Relaxed point defects in BaCuSeF (P4/nmm)

Each is one defect in a periodic cell, named by the atoms that it adds and removes. Nearby atoms may have rearranged, and its site needn't be the most stable one. Unless it was free, the lattice is the bulk crystal's, which may come from another functional.

Cu in place of one Se atom (Ba16Cu17F16Se15, charge +1), relaxed in r2SCAN:
64
Lattice="-8.4426 -8.4426 0 8.4426 -8.4426 0 0 -8.4426 9.1717" pbc="T T T"
Cu 1.055 -13.689 0.021
Cu 1.054 -9.579 0.02
Cu -7.391 -9.461 0.023
Cu -1.153 -7.425 0.013
Cu 3.294 -7.422 0.027
Cu 1.056 -5.127 0.026
Se -1.057 -9.518 1.298
Se 3.168 -9.522 1.298
Se -1.054 -5.305 1.294
Se 3.167 -5.298 1.295
Se -1.052 -13.759 1.402
Se 3.156 -13.76 1.413
Se -5.288 -9.496 1.411
Se 7.387 -9.499 1.405
Ba -3.15 -15.834 3.028
Ba 1.05 -15.836 3.038
Ba -7.386 -11.599 3.025
Ba -3.167 -11.617 2.984
Ba 1.055 -11.63 3.023
Ba 5.275 -11.617 2.984
Ba -3.182 -7.39 3.032
Ba 1.055 -7.396 2.957
F 3.159 -7.39 4.547
F 1.052 -17.934 4.635
F -1.047 -15.833 4.636
F 3.149 -15.832 4.634
F -3.168 -13.717 4.572
F 1.053 -13.731 4.633
F 5.275 -13.712 4.571
F -5.268 -11.611 4.575
F -1.062 -11.61 4.573
F 3.173 -11.61 4.574
F 7.381 -11.611 4.574
F -3.169 -9.512 4.569
F 1.054 -9.497 4.552
F 5.275 -9.509 4.57
F -1.05 -7.39 4.552
F 1.054 -5.287 4.551
Ba -5.285 -13.731 6.134
Ba 7.393 -13.728 6.136
Ba -1.052 -9.49 6.136
Ba 3.16 -9.486 6.135
Ba -1.076 -17.955 6.182
Ba 3.179 -17.956 6.178
Ba -1.073 -13.705 6.177
Ba 3.18 -13.704 6.175
Se -3.158 -15.814 7.745
Se 5.273 -15.816 7.737
Se -3.17 -20.037 7.787
Se 1.057 -20.046 7.771
Se -7.388 -15.815 7.799
Se -3.161 -11.601 7.787
Se 1.057 -11.586 7.764
Cu 1.07 -15.803 8.226
Cu -1.049 -20.186 9.142
Cu 3.164 -20.193 9.141
Cu 5.358 -17.898 9.15
Cu 7.377 -15.866 9.149
Cu -3.086 -22.149 9.154
Cu -5.282 -19.986 9.151
Cu -3.263 -17.891 9.165
Cu -5.262 -15.865 9.154
Cu -3.255 -13.714 9.167
Cu -1.043 -11.551 9.151

Cu in place of one Se atom (Ba16Cu17F16Se15, charge -1), loosely relaxed in r2SCAN:
64
Lattice="-8.4426 -8.4426 0 8.4426 -8.4426 0 0 -8.4426 9.1717" pbc="T T T"
Cu 1.043 -13.809 0.022
Cu -3.122 -13.614 0.043
Cu -1.134 -11.658 0.02
Cu -5.193 -11.59 0.001
Cu 5.385 -9.456 0.012
Cu -7.368 -9.356 0.018
Cu -3.269 -5.262 0.011
Cu -3.208 -9.565 0.056
Se 3.12 -9.478 1.13
Se -1.01 -5.283 1.153
Se 3.132 -13.765 1.429
Se -1.035 -13.743 1.428
Se -5.295 -9.493 1.431
Se 7.424 -9.466 1.42
Se -1.2 -9.646 1.576
Se 3.319 -5.123 1.579
Ba 1.053 -7.386 2.769
Ba 5.273 -11.605 2.859
Ba -3.16 -15.813 2.989
Ba -7.371 -11.604 2.99
Ba 1.043 -11.616 3.002
Ba -3.163 -7.399 2.987
Ba 1.054 -15.826 3.079
Ba -3.166 -11.617 3.254
F 5.314 -13.696 4.484
F 7.367 -11.655 4.477
F 3.189 -11.563 4.491
F 1.052 -9.457 4.49
F 5.227 -9.514 4.483
F -1.017 -7.387 4.49
F 3.126 -7.384 4.483
F 1.057 -5.313 4.489
F 1.059 -17.936 4.64
F -1.056 -15.827 4.641
F 3.167 -15.832 4.637
F 1.05 -13.722 4.646
F -3.102 -13.787 4.716
F -0.996 -11.676 4.718
F -5.337 -11.545 4.711
F -3.228 -9.435 4.705
Ba -1.117 -18.008 6.073
Ba -5.294 -13.736 6.119
Ba 3.22 -13.66 6.089
Ba 7.404 -13.734 6.083
Ba -1.037 -9.481 6.12
Ba 3.143 -9.471 6.089
Ba 3.082 -17.853 6.383
Ba -0.973 -13.809 6.401
Se -3.16 -20.037 7.732
Se -7.391 -15.814 7.699
Se 1.008 -20.174 7.792
Se -3.293 -15.862 7.816
Se 5.395 -15.779 7.8
Se -3.164 -11.595 7.757
Se 1.097 -11.491 7.816
Cu 1.046 -15.826 8.213
Cu 0.602 -18.041 8.942
Cu -1.158 -16.39 8.869
Cu 3.263 -15.348 8.908
Cu 1.544 -13.616 8.956
Cu 3.15 -20.201 9.147
Cu -0.952 -24.274 9.168
Cu -5.39 -15.875 9.171
Cu -1.052 -11.508 9.153

Cu in place of one Se atom (Ba16Cu17F16Se15, charge -3), loosely relaxed in r2SCAN:
64
Lattice="-8.4426 -8.4426 0 8.4426 -8.4426 0 0 -8.4426 9.1717" pbc="T T T"
Cu -3.244 -13.614 0.021
Cu -3.093 -9.535 0.018
Cu 5.409 -9.474 0.016
Cu -3.287 -5.253 0.011
Cu 1.497 -8.536 0.203
Cu 0.673 -6.255 0.205
Se 3.24 -9.667 1.297
Se -1.11 -5.13 1.306
Se 3.123 -13.802 1.446
Se -1.055 -13.729 1.374
Se -5.279 -9.502 1.408
Se 7.437 -9.438 1.453
Se -1.211 -9.663 1.608
Se 3.297 -5.11 1.592
Ba -3.203 -15.813 2.891
Ba -7.375 -11.635 2.929
Ba 1.029 -11.58 2.905
Ba 5.28 -11.614 2.938
Ba -3.131 -7.404 2.932
Ba 1.05 -15.833 3.13
Ba 1.041 -7.389 3.059
Ba -3.161 -11.598 3.199
F 1.077 -18.041 4.507
F -1.18 -15.822 4.484
F 3.27 -15.829 4.499
F 5.32 -13.721 4.52
F 1.026 -13.61 4.493
F 7.39 -11.686 4.511
F 3.156 -11.537 4.496
F 5.22 -9.49 4.495
F 1.051 -9.511 4.58
F -1.072 -7.386 4.599
F 3.176 -7.388 4.571
F 1.045 -5.272 4.586
F -3.138 -13.78 4.668
F -5.328 -11.57 4.679
F -1.009 -11.649 4.677
F -3.212 -9.434 4.692
Ba -1.062 -17.965 6.028
Ba 3.157 -13.679 6.043
Ba -5.278 -13.713 6.176
Ba 7.373 -13.723 6.188
Ba -1.062 -9.514 6.183
Ba 3.171 -9.493 6.171
Ba 3.084 -17.828 6.306
Ba -0.988 -13.829 6.29
Cu 1.045 -15.836 7.383
Se -3.175 -20.036 7.72
Se -7.379 -15.827 7.699
Se 1.01 -20.129 7.8
Se -3.164 -11.603 7.78
Se 1.097 -11.517 7.799
Se -3.214 -15.853 7.864
Se 5.328 -15.785 7.871
Cu 2.991 -15.125 8.82
Cu -0.824 -16.574 8.857
Cu 3.12 -20.261 9.14
Cu -1.003 -11.445 9.137
Cu -0.938 -24.292 9.155
Cu 1.053 -22.21 9.151
Cu -5.242 -20.076 9.169
Cu -1.108 -19.999 9.151
Cu -7.36 -17.858 9.161
Cu -5.351 -15.896 9.152

Cu in place of one Se atom (Ba16Cu17F16Se15, charge -2, atomic moments summing to 0.4 μB), loosely relaxed in r2SCAN:
64
Lattice="-8.4426 -8.4426 0 8.4426 -8.4426 0 0 -8.4426 9.1717" pbc="T T T"
Cu 1.06 -13.822 0.025
Cu -3.126 -13.613 0.049
Cu -5.211 -11.614 0.012
Cu -1.119 -11.633 0.039
Cu -3.201 -9.553 0.038
Cu 5.374 -9.487 0.028
Cu -7.375 -9.336 0.023
Se -1.042 -5.263 1.198
Se 3.262 -9.634 1.349
Se -1.029 -13.751 1.427
Se 3.139 -13.792 1.434
Se -5.294 -9.501 1.431
Se 7.444 -9.474 1.439
Se -1.205 -9.659 1.575
Se 3.322 -5.126 1.584
Ba 1.083 -7.402 2.711
Ba 5.299 -11.641 2.937
Ba -3.176 -15.839 2.956
Ba -7.366 -11.618 2.982
Ba 1.067 -11.613 2.979
Ba -3.169 -7.398 2.978
Ba 1.059 -15.831 3.073
Ba -3.183 -11.612 3.225
F 5.316 -13.736 4.535
F 7.404 -11.652 4.535
F 3.181 -11.582 4.54
F 5.254 -9.509 4.529
F 1.043 -9.45 4.49
F -1.008 -7.39 4.482
F 3.123 -7.385 4.482
F 1.052 -5.326 4.488
F 1.065 -17.947 4.625
F -1.086 -15.819 4.583
F 3.172 -15.843 4.622
F 1.036 -13.698 4.591
F -3.139 -13.788 4.668
F -1.003 -11.637 4.679
F -5.343 -11.536 4.711
F -3.237 -9.431 4.703
Ba -1.089 -17.962 6.102
Ba 7.408 -13.75 6.11
Ba -5.303 -13.732 6.113
Ba 3.183 -13.686 6.1
Ba -1.048 -9.464 6.133
Ba 3.144 -9.469 6.086
Ba -1.011 -13.775 6.344
Ba 3.056 -17.817 6.422
Se -3.165 -20.042 7.732
Se -7.385 -15.817 7.679
Se -3.177 -11.596 7.742
Se 1.019 -20.17 7.826
Se -3.302 -15.85 7.814
Se 5.391 -15.795 7.844
Se 1.078 -11.454 7.81
Cu 1.03 -15.785 8.073
Cu -1.136 -16.34 8.823
Cu 0.668 -17.967 8.932
Cu 3.197 -15.332 8.889
Cu 1.502 -13.609 8.88
Cu -0.927 -24.299 9.16
Cu 3.154 -20.198 9.17
Cu -5.399 -15.884 9.165
Cu -3.265 -13.678 9.17
Cu -1.072 -11.516 9.154

Cu in place of one Ba atom (Ba15Cu17F16Se16, charge -1), loosely relaxed in r2SCAN:
64
Lattice="-8.4426 -8.4426 0 8.4426 -8.4426 0 0 -8.4426 9.1717" pbc="T T T"
Cu 1.053 -9.455 0.018
Cu -3.167 -9.447 0.008
Cu 1.055 -13.902 0.079
Cu -7.387 -9.221 0.089
Se -5.268 -9.529 1.327
Se 7.382 -9.529 1.323
Se -1.052 -13.75 1.356
Se 3.172 -13.753 1.351
Se -1.062 -9.526 1.384
Se 3.176 -9.534 1.38
Se -1.066 -5.308 1.357
Se 3.186 -5.311 1.351
Ba -3.065 -15.84 2.958
Ba 1.064 -11.704 2.973
Ba -3.173 -11.618 2.959
Ba 5.286 -11.617 2.96
Ba -7.389 -11.521 2.963
Ba -3.267 -7.393 2.968
Ba 1.059 -7.382 2.967
Cu 1.054 -15.811 4.244
F -0.915 -15.831 4.545
F 3.021 -15.826 4.549
F 1.06 -9.512 4.528
F -1.086 -7.374 4.523
F 3.204 -7.382 4.523
F 1.056 -5.247 4.533
F -3.128 -17.936 4.559
F -3.138 -13.731 4.554
F 5.247 -13.726 4.561
F -5.266 -11.6 4.552
F -1.072 -11.61 4.55
F 3.192 -11.613 4.557
F 7.377 -11.599 4.554
F -3.205 -9.492 4.558
F 1.05 -18.026 4.679
F 1.058 -13.622 4.688
Ba -5.271 -13.712 6.117
Ba 7.381 -13.707 6.121
Ba -1.064 -9.481 6.109
Ba 3.177 -9.486 6.114
Ba -1.051 -17.958 6.188
Ba 3.154 -17.952 6.181
Ba -1.057 -13.698 6.176
Ba 3.168 -13.699 6.185
Se -7.385 -15.805 7.616
Se -3.167 -20.019 7.723
Se -3.164 -11.579 7.709
Se 1.057 -20.048 7.812
Se -3.184 -15.796 7.757
Se 1.057 -15.795 7.789
Se 5.298 -15.799 7.754
Se 1.055 -11.563 7.757
Cu 3.2 -20.133 9.149
Cu -3.185 -13.619 9.146
Cu -1.048 -11.641 9.144
Cu 3.154 -11.64 9.144
Cu -0.908 -24.298 9.169
Cu -3.14 -22.07 9.155
Cu -1.083 -20.125 9.156
Cu 5.271 -17.918 9.166
Cu -5.423 -15.859 9.166
Cu -1.094 -15.905 9.156
Cu 3.213 -15.917 9.15
Cu 1.055 -13.618 9.153
